Relaxed point defects in MnP4 (C2/c)

Each is one defect in a periodic cell, named by the atoms that it adds and removes. Nearby atoms may have rearranged, and its site needn't be the most stable one. Unless it was free, the lattice is the bulk crystal's, which may come from another functional.

Cr in place of one Mn atom (CrMn23P96, charge -1), loosely relaxed in r2SCAN:
120
Lattice="5.2374 -7.6261 0.0014 5.2374 7.6261 0.0014 -1.8409 0 21.6801" pbc="T T T"
P 5.966 -3.414 0.799
P 0.729 -0.873 0.799
P 5.966 1.67 0.801
P 2.793 -3.508 1.064
P 8.031 -0.965 1.067
P 2.793 1.576 1.066
Mn 4.328 -1.94 1.52
Mn 9.566 0.602 1.521
Mn 4.327 3.144 1.519
P 5.929 -5.485 1.62
P 5.929 -0.403 1.62
P 5.93 4.681 1.619
P 7.916 -3.006 1.81
P 2.68 -0.464 1.81
P 7.918 2.077 1.808
P 6.603 -5.028 3.67
P 4.642 -2.441 3.688
P 6.603 0.058 3.671
P 9.879 0.103 3.691
P 4.642 2.646 3.69
P 6.603 5.143 3.668
Mn 2.977 -1.005 3.93
Mn 8.209 1.539 3.928
Mn 2.975 4.08 3.927
P 4.53 -4.538 4.338
P 4.532 0.547 4.342
P 4.53 5.627 4.336
P 6.634 -1.904 4.671
P 1.394 0.64 4.675
P 6.634 3.184 4.67
P 2.921 -1.904 6.174
P 8.162 0.639 6.164
P 2.918 3.175 6.176
P 5.026 -4.536 6.502
P 5.028 0.552 6.51
P 5.027 5.645 6.497
Mn 6.584 -1 6.907
Mn 1.359 1.552 6.877
Mn 6.583 4.092 6.904
P 4.91 -2.439 7.147
P 4.91 2.654 7.148
P 2.946 -5.022 7.17
P -0.333 0.1 7.153
P 2.951 0.065 7.171
P 2.956 5.146 7.169
P 1.642 -3.009 9.037
P 6.871 -0.474 9.042
P 1.638 2.069 9.035
P 3.627 -5.492 9.222
P 3.627 -0.409 9.225
P 3.619 4.687 9.229
Mn 5.225 -1.955 9.309
Cr -0.014 0.592 9.313
Mn 5.221 3.146 9.312
P 6.764 -3.523 9.761
P 1.515 -0.971 9.764
P 6.753 1.572 9.767
P 3.582 -3.424 10.038
P 3.592 1.672 10.035
P 8.819 -0.875 10.053
P 5.05 -1.684 11.63
P -0.192 0.862 11.643
P 5.049 3.409 11.632
P 1.883 -1.577 11.902
P 7.114 0.965 11.906
P 1.879 3.504 11.9
Mn 3.413 -3.148 12.375
Mn 8.642 -0.608 12.386
Mn 3.417 1.939 12.373
P 5.014 -4.691 12.458
P 5.012 0.396 12.452
P 5.013 5.484 12.454
P 6.997 -2.084 12.649
P 1.756 0.462 12.649
P 6.996 3.006 12.647
P 5.687 -5.139 14.511
P 3.725 -2.649 14.529
P 5.682 -0.063 14.508
P 8.961 -0.108 14.531
P 3.726 2.434 14.529
P 5.685 5.025 14.507
Mn 2.052 -4.088 14.775
Mn 7.287 -1.548 14.78
Mn 2.052 0.998 14.777
P 3.611 -5.637 15.176
P 3.608 -0.552 15.176
P 3.611 4.531 15.175
P 5.713 -3.177 15.514
P 0.476 -0.637 15.51
P 5.715 1.904 15.509
P 1.999 -3.182 17.012
P 7.237 -0.64 17.013
P 1.999 1.902 17.012
P 4.102 -5.629 17.342
P 4.102 -0.548 17.342
P 4.102 4.537 17.341
Mn 5.659 -4.08 17.75
Mn 0.421 -1.539 17.747
Mn 5.657 1.003 17.747
P 2.029 -5.144 18.012
P 3.99 -2.646 17.994
P -1.247 -0.103 17.992
P 2.03 -0.059 18.013
P 3.989 2.439 17.995
P 2.03 5.026 18.014
P 0.715 -2.079 19.872
P 5.953 0.463 19.872
P 0.715 3.005 19.872
P 2.702 -4.682 20.062
P 2.703 0.401 20.063
P 2.703 5.486 20.063
Mn 4.305 -3.146 20.157
Mn -0.933 -0.603 20.155
Mn 4.304 1.938 20.157
P 5.838 -1.577 20.618
P 0.601 0.965 20.617
P 5.839 3.507 20.617
P 2.665 -1.672 20.883
P 7.903 0.871 20.885
P 2.665 3.413 20.884

Cr in place of one Mn atom (CrMn23P96, charge +1, atomic moments summing to 1.9 μB), loosely relaxed in r2SCAN:
120
Lattice="5.2374 -7.6261 0.0014 5.2374 7.6261 0.0014 -1.8409 0 21.6801" pbc="T T T"
P 5.964 -3.416 0.794
P 0.728 -0.875 0.793
P 5.964 1.668 0.795
P 2.793 -3.511 1.059
P 8.03 -0.967 1.06
P 2.793 1.573 1.06
Mn 4.325 -1.942 1.52
Mn 9.564 0.6 1.522
Mn 4.325 3.141 1.521
P 5.928 -5.49 1.608
P 5.927 -0.408 1.607
P 5.929 4.676 1.609
P 7.916 -3.01 1.8
P 2.679 -0.468 1.8
P 7.916 2.073 1.798
P 6.602 -5.026 3.655
P 4.643 -2.445 3.676
P 6.601 0.055 3.654
P 9.879 0.097 3.674
P 4.641 2.638 3.677
P 6.605 5.138 3.655
Mn 2.976 -1.01 3.931
Mn 8.208 1.535 3.93
Mn 2.976 4.077 3.928
P 4.529 -4.542 4.323
P 4.531 0.54 4.326
P 4.532 5.622 4.317
P 6.634 -1.91 4.649
P 1.398 0.634 4.641
P 6.631 3.174 4.649
P 8.141 0.632 6.133
P 2.922 -1.916 6.153
P 2.926 3.17 6.155
P 5.023 -4.533 6.49
P 5.026 0.544 6.492
P 5.019 5.621 6.483
Mn 6.583 -1.006 6.9
Mn 1.346 1.534 6.89
Mn 6.583 4.077 6.911
P 2.943 -5.03 7.146
P 4.909 -2.438 7.14
P -0.338 0.104 7.054
P 4.91 2.639 7.143
P 2.954 0.046 7.156
P 2.948 5.134 7.157
P 1.636 -3.024 9.023
P 6.87 -0.468 9.015
P 1.686 2.103 8.995
P 3.553 -5.442 9.226
P 3.644 -0.39 9.213
P 3.616 4.678 9.217
Mn 5.215 -1.941 9.316
Cr -0.011 0.596 9.293
Mn 5.218 3.13 9.319
P 6.753 -3.512 9.784
P 1.584 -1.011 9.823
P 6.724 1.56 9.79
P 3.58 -3.393 10.067
P 8.783 -0.9 10.072
P 3.592 1.676 10.061
P 5.053 -1.669 11.65
P 5.053 3.413 11.647
P -0.196 0.878 11.693
P 7.111 0.969 11.927
P 1.884 3.512 11.918
P 1.885 -1.579 11.959
Mn 3.414 -3.137 12.372
Mn 8.649 -0.601 12.374
Mn 3.417 1.949 12.371
P 5.022 -4.67 12.478
P 5.01 0.403 12.47
P 5.01 5.482 12.474
P 6.997 -2.075 12.663
P 1.77 0.474 12.665
P 6.997 3.01 12.663
P 5.691 -5.136 14.531
P 3.728 -2.647 14.549
P 5.688 -0.055 14.524
P 8.965 -0.106 14.545
P 3.729 2.438 14.543
P 5.689 5.027 14.528
Mn 2.058 -4.084 14.776
Mn 7.293 -1.541 14.777
Mn 2.056 1.003 14.776
P 3.613 -5.634 15.183
P 3.613 -0.548 15.184
P 3.611 4.535 15.184
P 5.718 -3.17 15.527
P 0.479 -0.632 15.522
P 5.717 1.91 15.523
P 2 -3.179 17.025
P 7.237 -0.636 17.024
P 2.001 1.906 17.025
P 4.103 -5.628 17.349
P 4.103 4.539 17.35
P 4.103 -0.545 17.35
Mn 5.66 -4.079 17.75
Mn 0.422 -1.537 17.748
Mn 5.658 1.005 17.749
P 2.03 -5.144 18.016
P 3.991 -2.644 17.998
P -1.247 -0.101 17.995
P 2.031 -0.059 18.016
P 3.99 2.441 17.999
P 2.031 5.026 18.017
P 0.715 -2.079 19.874
P 5.952 0.463 19.875
P 0.715 3.005 19.874
P 2.704 -4.682 20.064
P 2.704 0.402 20.064
P 2.704 5.487 20.064
Mn 4.306 -3.146 20.157
Mn -0.932 -0.603 20.155
Mn 4.305 1.938 20.158
P 5.838 -1.579 20.614
P 0.601 0.963 20.613
P 5.839 3.505 20.613
P 2.667 -1.672 20.878
P 7.904 0.87 20.88
P 2.667 3.413 20.879

Cr in place of one Mn atom (CrMn23P96, atomic moments summing to 0.9 μB), loosely relaxed in r2SCAN:
120
Lattice="5.2374 -7.6261 0.0014 5.2374 7.6261 0.0014 -1.8409 0 21.6801" pbc="T T T"
P 5.963 -3.414 0.794
P 0.726 -0.873 0.794
P 5.963 1.668 0.795
P 2.791 -3.509 1.06
P 8.028 -0.966 1.062
P 2.791 1.576 1.061
Mn 4.325 -1.94 1.516
Mn 9.562 0.603 1.516
Mn 4.326 3.142 1.518
P 5.926 -5.486 1.611
P 5.926 -0.405 1.614
P 5.928 4.679 1.612
P 7.916 -3.008 1.8
P 2.678 -0.465 1.8
P 7.915 2.076 1.801
P 6.603 -5.022 3.658
P 4.641 -2.44 3.679
P 6.602 0.058 3.662
P 9.88 0.102 3.678
P 4.641 2.643 3.681
P 6.602 5.141 3.66
Mn 2.973 -1.006 3.924
Mn 8.21 1.537 3.925
Mn 2.979 4.083 3.921
P 4.529 -4.538 4.328
P 4.53 0.543 4.332
P 4.533 5.63 4.329
P 6.634 -1.907 4.657
P 1.398 0.642 4.65
P 6.632 3.18 4.657
P 8.155 0.639 6.149
P 2.923 -1.903 6.156
P 2.926 3.184 6.157
P 5.024 -4.531 6.493
P 5.026 0.555 6.5
P 5.024 5.647 6.495
Mn 6.578 -0.998 6.9
Mn 1.366 1.56 6.863
Mn 6.581 4.097 6.899
P 4.908 -2.437 7.14
P -0.327 0.119 7.115
P 4.911 2.655 7.14
P 2.939 -5.02 7.151
P 2.95 0.061 7.159
P 2.952 5.149 7.161
P 1.636 -3.017 9.022
P 6.867 -0.473 9.025
P 1.665 2.081 8.998
P 3.579 -5.468 9.212
P 3.632 -0.404 9.216
P 3.615 4.681 9.22
Mn 5.219 -1.954 9.313
Cr -0.03 0.582 9.329
Mn 5.217 3.137 9.315
P 6.751 -3.525 9.771
P 1.546 -0.989 9.797
P 6.736 1.565 9.78
P 3.59 1.671 10.047
P 3.579 -3.409 10.054
P 8.789 -0.895 10.082
P 5.047 -1.68 11.641
P 5.049 3.406 11.641
P -0.198 0.862 11.668
P 1.883 -1.582 11.93
P 7.112 0.961 11.918
P 1.876 3.505 11.909
Mn 3.411 -3.149 12.374
Mn 8.644 -0.608 12.392
Mn 3.411 1.941 12.368
P 5.015 -4.687 12.468
P 5.008 0.398 12.458
P 5.011 5.479 12.465
P 6.993 -2.081 12.657
P 1.758 0.463 12.661
P 6.994 3.003 12.656
P 5.687 -5.14 14.521
P 3.725 -2.65 14.538
P 5.682 -0.059 14.514
P 8.957 -0.11 14.545
P 3.726 2.436 14.533
P 5.685 5.024 14.518
Mn 2.052 -4.087 14.777
Mn 7.282 -1.546 14.781
Mn 2.056 1 14.779
P 3.61 -5.636 15.179
P 3.609 -0.552 15.179
P 3.607 4.533 15.177
P 5.712 -3.177 15.521
P 0.476 -0.634 15.514
P 5.713 1.906 15.515
P 1.997 -3.178 17.018
P 7.234 -0.637 17.018
P 1.997 1.906 17.018
P 4.101 -5.628 17.345
P 4.101 -0.544 17.345
P 4.1 4.539 17.343
Mn 0.418 -1.535 17.746
Mn 5.657 1.007 17.749
Mn 5.656 -4.078 17.753
P 2.029 -5.141 18.013
P 3.988 -2.642 17.995
P -1.25 -0.101 17.994
P 2.028 -0.057 18.013
P 3.988 2.441 17.995
P 2.028 5.026 18.014
P 0.714 -2.079 19.869
P 5.95 0.463 19.873
P 0.712 3.007 19.874
P 2.701 -4.681 20.061
P 2.702 0.403 20.061
P 2.702 5.487 20.062
Mn 4.302 -3.144 20.155
Mn -0.933 -0.603 20.155
Mn 4.303 1.939 20.156
P 5.837 -1.577 20.614
P 0.6 0.965 20.613
P 5.837 3.507 20.613
P 2.664 -1.67 20.879
P 7.903 0.871 20.878
P 2.665 3.414 20.88

One P vacancy (Mn24P95, charge +1), loosely relaxed in r2SCAN:
119
Lattice="5.2374 -7.6261 0.0014 5.2374 7.6261 0.0014 -1.8409 0 21.6801" pbc="T T T"
P 5.978 -3.408 0.788
P 0.744 -0.866 0.79
P 5.98 1.675 0.796
P 2.81 -3.505 1.055
P 8.044 -0.958 1.062
P 2.805 1.587 1.055
Mn 4.339 -1.936 1.51
Mn 9.578 0.605 1.516
Mn 4.338 3.149 1.514
P 5.939 -5.483 1.612
P 5.941 -0.4 1.615
P 5.942 4.684 1.612
P 7.929 -3.001 1.803
P 2.693 -0.459 1.798
P 7.931 2.081 1.804
P 6.606 -5.026 3.668
P 4.646 -2.442 3.684
P 6.607 0.057 3.67
P 9.882 0.1 3.688
P 4.646 2.643 3.685
P 6.607 5.142 3.67
Mn 2.978 -1.005 3.927
Mn 8.215 1.536 3.931
Mn 2.977 4.078 3.929
P 4.532 -4.541 4.339
P 4.533 0.543 4.338
P 4.531 5.627 4.344
P 6.633 -1.909 4.666
P 1.395 0.634 4.664
P 6.633 3.177 4.666
P 2.909 -1.918 6.173
P 8.148 0.622 6.176
P 2.909 3.165 6.171
P 5.013 -4.544 6.513
P 5.013 0.539 6.511
P 5.01 5.622 6.519
Mn 6.566 -1.016 6.92
Mn 1.331 1.534 6.921
Mn 6.566 4.071 6.918
P 2.936 -5.039 7.174
P 4.893 -2.45 7.16
P 2.937 0.047 7.175
P -0.342 0.093 7.159
P 4.893 2.634 7.155
P 2.926 5.121 7.186
P 1.614 -3.027 9.043
P 6.853 -0.491 9.045
P 1.609 2.062 9.054
P 3.6 -5.502 9.235
P 3.601 -0.417 9.235
Mn 5.198 -1.967 9.339
Mn -0.041 0.584 9.33
Mn 5.195 3.12 9.326
P 3.587 4.655 9.253
P 6.711 -3.54 9.832
P 1.495 -0.982 9.773
P 6.734 1.553 9.773
P 3.56 -3.436 10.064
P 8.803 -0.891 10.054
P 3.553 1.655 10.063
P 5.021 3.383 11.642
P 5.022 -1.71 11.657
P -0.231 0.864 11.688
P 1.849 -1.587 11.903
P 7.096 0.941 11.903
P 1.798 3.451 12.024
Mn 3.386 -3.172 12.409
Mn 8.621 -0.641 12.38
Mn 3.383 1.919 12.4
P 4.995 0.376 12.451
P 4.986 5.457 12.452
P 4.937 -4.742 12.628
P 6.974 2.982 12.648
P 6.966 -2.105 12.669
P 1.735 0.448 12.659
P 3.764 -2.651 14.546
P 8.965 -0.089 14.509
P 5.674 -0.042 14.5
P 3.726 2.439 14.536
P 5.674 5.037 14.504
Mn 2.073 -4.076 14.747
Mn 7.253 -1.554 14.808
Mn 2.103 0.944 14.779
P 3.666 -5.602 15.042
P 3.609 -0.524 15.173
P 3.613 4.543 15.194
P 0.484 -0.621 15.497
P 5.726 1.918 15.507
P 5.752 -3.01 15.62
P 2.021 -3.166 16.991
P 7.274 -0.602 17.021
P 2.026 1.91 16.98
P 4.148 -5.609 17.215
P 4.121 -0.517 17.338
P 4.137 4.557 17.345
Mn 5.708 -4.044 17.655
Mn 0.451 -1.524 17.729
Mn 5.692 1.023 17.73
P 2.079 -5.134 17.97
P 3.996 -2.623 17.969
P -1.201 -0.064 17.961
P 2.052 -0.04 18.007
P 4.016 2.458 17.985
P 2.078 5.054 18.011
P 0.747 3.035 19.844
P 0.739 -2.06 19.859
P 5.979 0.485 19.864
P 2.739 -4.67 20.029
Mn 4.336 -3.128 20.12
Mn -0.906 -0.575 20.135
P 2.726 0.423 20.054
Mn 4.328 1.955 20.142
P 2.731 5.509 20.061
P 5.863 -1.557 20.607
P 0.622 0.989 20.596
P 5.867 3.52 20.597
P 2.687 -1.655 20.872
P 7.93 0.891 20.873
P 2.692 3.432 20.875

One P vacancy (Mn24P95, charge -1, atomic moments summing to 1.9 μB), loosely relaxed in r2SCAN:
119
Lattice="5.2374 -7.6261 0.0014 5.2374 7.6261 0.0014 -1.8409 0 21.6801" pbc="T T T"
P 5.931 -3.41 0.787
P 0.723 -0.841 0.822
P 5.954 1.689 0.807
P 2.791 -3.498 1.066
P 8.042 -0.966 1.077
P 2.717 1.615 1.124
Mn 4.33 -1.924 1.506
Mn 4.317 3.167 1.534
P 5.937 -0.393 1.615
Mn 9.5 0.544 1.561
P 5.929 4.7 1.626
P 7.856 -3.025 1.797
P 2.686 -0.419 1.824
P 7.904 2.082 1.822
P 6.593 -5.106 3.453
P 4.64 -2.46 3.667
P 6.601 0.035 3.67
P 9.878 0.08 3.727
P 4.641 2.629 3.681
P 6.604 5.136 3.674
Mn 2.972 -1.017 3.946
Mn 8.217 1.517 3.926
Mn 2.973 4.05 3.905
P 4.593 -4.579 4.255
P 4.531 0.527 4.338
P 4.524 5.603 4.343
P 6.626 -1.942 4.641
P 1.406 0.66 4.642
P 6.636 3.167 4.659
P 2.906 3.154 6.137
P 2.923 -1.921 6.165
P 8.164 0.619 6.165
P 5.034 -4.548 6.46
P 5.025 0.538 6.504
P 5.023 5.616 6.506
Mn 6.583 -1.012 6.905
Mn 1.347 1.53 6.908
Mn 6.582 4.07 6.91
P 2.962 -5.035 7.15
P 4.915 -2.457 7.138
P -0.321 0.092 7.142
P 4.904 2.636 7.142
P 2.947 0.045 7.164
P 2.945 5.12 7.158
P 1.639 -3.02 9.028
P 6.878 -0.477 9.026
P 1.64 2.065 9.023
P 3.628 -5.492 9.211
P 3.626 -0.411 9.22
P 3.62 4.672 9.218
Mn 5.226 -1.955 9.311
Mn -0.015 0.589 9.312
Mn 5.221 3.132 9.312
P 6.758 -3.522 9.772
P 1.521 -0.976 9.769
P 6.761 1.567 9.764
P 3.588 -3.419 10.042
P 8.825 -0.877 10.041
P 3.586 1.665 10.044
P 5.052 -1.679 11.634
P -0.184 0.864 11.63
P 5.053 3.405 11.634
P 1.882 -1.577 11.906
P 7.12 0.965 11.904
P 1.882 3.507 11.908
Mn 3.415 -3.144 12.371
Mn 8.654 -0.601 12.372
Mn 3.417 1.941 12.372
P 5.015 -4.687 12.457
P 5.017 0.399 12.457
P 5.016 5.482 12.456
P 1.762 0.465 12.65
P 7 -2.078 12.65
P 7 3.005 12.651
P 5.685 -5.138 14.515
P 3.727 -2.643 14.534
P 5.687 -0.053 14.515
P 8.964 -0.101 14.536
P 3.727 2.44 14.535
P 5.686 5.03 14.515
Mn 2.052 -4.082 14.775
Mn 7.291 -1.539 14.773
Mn 2.054 1.004 14.773
P 3.61 -5.63 15.183
P 3.612 -0.544 15.181
P 3.611 4.539 15.182
P 5.715 -3.172 15.52
P 0.478 -0.629 15.517
P 5.716 1.911 15.523
P 2 -3.168 17.024
P 7.239 -0.628 17.029
P 2 1.915 17.023
P 4.104 -5.618 17.352
P 4.103 -0.53 17.351
P 4.102 4.551 17.351
Mn 5.661 -4.069 17.745
Mn 0.419 -1.524 17.749
Mn 5.664 1.018 17.762
P 2.036 -5.129 18.034
P 3.993 -2.627 17.996
P -1.248 -0.086 18.012
P 2.028 -0.044 18.028
P 3.991 2.453 18.006
P 2.03 5.036 18.024
P 0.716 -2.053 19.884
P 5.965 0.491 19.901
P 0.7 3.02 19.889
P 2.715 -4.655 20.087
Mn 4.305 -3.104 20.145
P 2.688 0.432 20.072
P 2.701 5.504 20.074
Mn -0.935 -0.585 20.174
Mn 4.303 1.959 20.169
P 5.837 -1.556 20.621
P 5.84 3.53 20.621
P 0.592 0.997 20.681
P 2.675 -1.646 20.883
P 7.922 0.906 20.946
P 2.648 3.428 20.894

One P vacancy (Mn24P95, charge -3), loosely relaxed in r2SCAN:
119
Lattice="5.2374 -7.6261 0.0014 5.2374 7.6261 0.0014 -1.8409 0 21.6801" pbc="T T T"
P 5.891 -3.509 0.81
P 0.727 -0.831 0.839
P 5.946 1.687 0.813
P 2.801 -3.481 1.084
P 8.035 -0.985 1.097
P 2.653 1.643 1.121
Mn 4.309 -1.902 1.52
Mn 4.337 3.174 1.529
P 5.918 -0.405 1.606
Mn 9.479 0.538 1.572
P 5.92 4.698 1.624
P 7.838 -3.048 1.777
P 2.711 -0.399 1.794
P 7.909 2.08 1.806
P 6.569 -5.116 3.42
P 4.63 -2.461 3.655
P 6.593 0.042 3.658
P 9.874 0.079 3.726
P 4.638 2.643 3.669
P 6.6 5.153 3.664
Mn 8.21 1.519 3.927
Mn 2.965 4.063 3.924
Mn 2.966 -1.005 3.951
P 4.606 -4.582 4.246
P 4.523 0.536 4.327
P 4.509 5.598 4.334
P 6.619 -1.938 4.629
P 1.398 0.675 4.634
P 6.637 3.176 4.642
P 2.921 -1.915 6.147
P 2.892 3.16 6.119
P 8.16 0.626 6.151
P 5.028 -4.543 6.462
P 5.02 0.544 6.494
P 5.018 5.621 6.496
Mn 6.579 -1.007 6.91
Mn 1.341 1.531 6.924
Mn 6.577 4.075 6.914
P 2.96 -5.029 7.146
P 4.91 -2.454 7.135
P -0.325 0.097 7.134
P 4.897 2.642 7.134
P 2.94 5.122 7.15
P 2.942 0.048 7.155
P 1.637 -3.014 9.022
P 6.874 -0.47 9.022
P 1.635 2.074 9.02
P 3.622 -5.488 9.206
P 3.621 -0.402 9.215
P 3.615 4.678 9.212
Mn 5.221 -1.945 9.318
Mn -0.019 0.594 9.318
Mn 5.218 3.138 9.316
P 6.754 -3.514 9.771
P 1.518 -0.972 9.766
P 6.76 1.573 9.762
P 3.585 -3.415 10.039
P 8.822 -0.871 10.037
P 3.582 1.672 10.042
P 5.052 -1.677 11.631
P -0.185 0.863 11.626
P 5.053 3.406 11.631
P 1.882 -1.577 11.904
P 7.118 0.966 11.904
P 1.881 3.51 11.906
Mn 3.416 -3.145 12.37
Mn 8.653 -0.603 12.37
Mn 3.417 1.942 12.372
P 5.015 -4.689 12.458
P 5.018 0.4 12.46
P 5.016 5.482 12.459
P 1.762 0.464 12.65
P 6.998 -2.077 12.655
P 6.999 3.006 12.653
P 5.688 -5.139 14.516
P 3.731 -2.646 14.536
P 5.689 -0.054 14.515
P 8.967 -0.103 14.537
P 3.729 2.438 14.539
P 5.689 5.03 14.518
Mn 2.055 -4.084 14.774
Mn 7.295 -1.54 14.773
Mn 2.058 1.001 14.768
P 3.613 -5.633 15.188
P 3.618 -0.546 15.181
P 3.614 4.537 15.188
P 5.721 -3.177 15.529
P 0.482 -0.632 15.528
P 5.72 1.907 15.533
P 2.011 -3.176 17.034
P 7.247 -0.632 17.039
P 2.009 1.907 17.029
P 4.11 -0.537 17.348
P 4.114 -5.62 17.355
P 4.112 4.549 17.357
Mn 5.678 -4.077 17.726
Mn 0.431 -1.53 17.745
Mn 5.675 1.012 17.756
P 4.006 -2.631 18.007
P -1.237 -0.09 18.022
P 2.046 -0.054 18.038
P 4 2.448 18.011
P 2.04 5.03 18.033
P 2.047 -5.136 18.051
P 0.733 -2.053 19.896
P 5.974 0.485 19.913
P 0.71 3.011 19.887
P 2.734 -4.654 20.106
Mn 4.313 -3.101 20.122
P 2.695 0.422 20.07
P 2.708 5.501 20.085
Mn -0.926 -0.589 20.169
Mn 4.314 1.957 20.16
P 5.836 -1.566 20.635
P 5.851 3.53 20.638
P 0.619 0.993 20.692
P 2.697 -1.659 20.908
P 2.656 3.421 20.902
P 7.929 0.9 20.969

One P vacancy (Mn24P95, charge -2, atomic moments summing to 0.9 μB), loosely relaxed in r2SCAN:
119
Lattice="5.2374 -7.6261 0.0014 5.2374 7.6261 0.0014 -1.8409 0 21.6801" pbc="T T T"
P 5.892 -3.501 0.805
P 0.718 -0.836 0.835
P 5.953 1.686 0.815
P 2.801 -3.481 1.079
P 8.034 -0.981 1.089
P 2.685 1.631 1.167
Mn 4.307 -1.896 1.516
Mn 4.314 3.164 1.541
P 5.922 -0.401 1.61
Mn 9.48 0.54 1.564
P 5.93 4.697 1.625
P 7.828 -3.035 1.784
P 2.692 -0.421 1.818
P 7.911 2.084 1.81
P 6.631 -5.131 3.445
P 4.646 -2.468 3.651
P 6.603 0.037 3.662
P 9.887 0.077 3.721
P 4.645 2.63 3.682
P 6.609 5.138 3.671
Mn 8.224 1.515 3.923
Mn 2.981 4.054 3.913
Mn 2.979 -1.026 3.952
P 4.618 -4.589 4.238
P 4.533 0.523 4.336
P 4.526 5.6 4.338
P 6.631 -1.943 4.631
P 1.418 0.651 4.646
P 6.646 3.165 4.648
P 2.908 3.156 6.129
P 2.931 -1.923 6.154
P 8.17 0.621 6.156
P 5.042 -4.55 6.452
P 5.029 0.539 6.501
P 5.028 5.618 6.501
Mn 6.587 -1.012 6.908
Mn 1.35 1.527 6.918
Mn 6.587 4.071 6.911
P 2.969 -5.034 7.143
P 4.92 -2.459 7.134
P -0.317 0.092 7.14
P 4.907 2.638 7.139
P 2.951 0.043 7.161
P 2.95 5.12 7.155
P 1.643 -3.017 9.025
P 6.879 -0.475 9.024
P 1.642 2.069 9.023
P 3.631 -5.49 9.207
P 3.627 -0.407 9.219
P 3.622 4.675 9.216
Mn 5.226 -1.952 9.314
Mn -0.012 0.591 9.315
Mn 5.225 3.135 9.314
P 6.76 -3.518 9.772
P 1.523 -0.975 9.769
P 6.764 1.569 9.763
P 3.59 -3.418 10.041
P 8.827 -0.874 10.041
P 3.588 1.668 10.045
P 5.054 -1.678 11.634
P -0.184 0.865 11.63
P 5.054 3.407 11.634
P 1.883 -1.576 11.907
P 7.121 0.967 11.905
P 1.883 3.509 11.909
Mn 3.416 -3.143 12.372
Mn 8.654 -0.601 12.372
Mn 3.417 1.943 12.373
P 5.016 -4.687 12.46
P 5.017 0.4 12.46
P 5.016 5.483 12.46
P 7 -2.077 12.655
P 1.762 0.465 12.652
P 7 3.007 12.654
P 5.685 -5.136 14.518
P 3.726 -2.643 14.538
P 5.687 -0.052 14.519
P 8.963 -0.101 14.539
P 3.727 2.441 14.54
P 5.686 5.032 14.52
Mn 2.052 -4.082 14.776
Mn 7.291 -1.538 14.776
Mn 2.054 1.004 14.773
P 3.609 -5.631 15.187
P 3.611 -0.543 15.187
P 3.611 4.54 15.189
P 5.714 -3.173 15.528
P 0.478 -0.628 15.527
P 5.715 1.911 15.532
P 2.001 -3.168 17.031
P 7.238 -0.627 17.039
P 1.999 1.916 17.031
P 4.103 -5.615 17.357
P 4.101 -0.53 17.355
P 4.103 4.553 17.359
Mn 5.664 -4.072 17.737
Mn 0.42 -1.522 17.753
Mn 5.663 1.018 17.763
P 2.036 -5.128 18.046
P 3.994 -2.625 18.007
P -1.248 -0.084 18.022
P 2.028 -0.041 18.041
P 3.989 2.454 18.012
P 2.03 5.034 18.032
P 0.721 -2.049 19.897
P 5.962 0.492 19.911
P 0.692 3.022 19.895
P 2.722 -4.647 20.099
Mn 4.301 -3.093 20.128
P 2.682 0.433 20.087
P 2.696 5.507 20.084
Mn -0.935 -0.584 20.177
Mn 4.299 1.963 20.17
P 5.827 -1.559 20.631
P 5.843 3.534 20.635
P 0.586 1.005 20.7
P 2.683 -1.65 20.907
P 2.64 3.429 20.904
P 7.917 0.907 20.96
